Relaxed crystal structures

Cs2P3 (Fmmm), relaxed in r2SCAN:
{"group": "Fmmm", "cell": {"a": 9.51, "b": 10.077, "c": 15.164}, "sites": [["Cs", "8f", 0.25, 0.25, 0.25], ["Cs", "8h", 0, 0.2143, 0], ["P", "8i", 0, 0, 0.3572], ["P", "16n", 0.1956, 0, 0.429]]}

NaSr2AlP3 (C2/m), relaxed in r2SCAN:
{"group": "C2/m", "cell": {"a": 13.441, "b": 9.062, "c": 11.541, "beta": 107}, "sites": [["Na", "4g", 0, 0.1967, 0], ["Na", "4i", 0.146, 0, 0.2347], ["Sr", "4e", 0.25, 0.25, 0], ["Sr", "4f", 0.25, 0.25, 0.5], ["Sr", "8j", 0.0297, 0.278, 0.6859], ["Al", "4i", 0.1973, 0, 0.7329], ["Al", "4i", 0.4094, 0, 0.8827], ["P", "4i", 0.0868, 0, 0.5123], ["P", "4i", 0.0896, 0, 0.8618], ["P", "4i", 0.4107, 0, 0.0942], ["P", "4i", 0.4126, 0, 0.4868], ["P", "8j", 0.1839, 0.2959, 0.2279]]}

NaP5 (Pnma), relaxed in r2SCAN:
{"group": "Pnma", "cell": {"a": 10.988, "b": 6.54, "c": 7.042}, "sites": [["Na", "4c", 0.0745, 0.25, 0.0948], ["P", "4c", 0.1898, 0.25, 0.479], ["P", "4c", 0.3136, 0.25, 0.9336], ["P", "4c", 0.36, 0.25, 0.6329], ["P", "8d", 0.0827, 0.513, 0.5919]]}
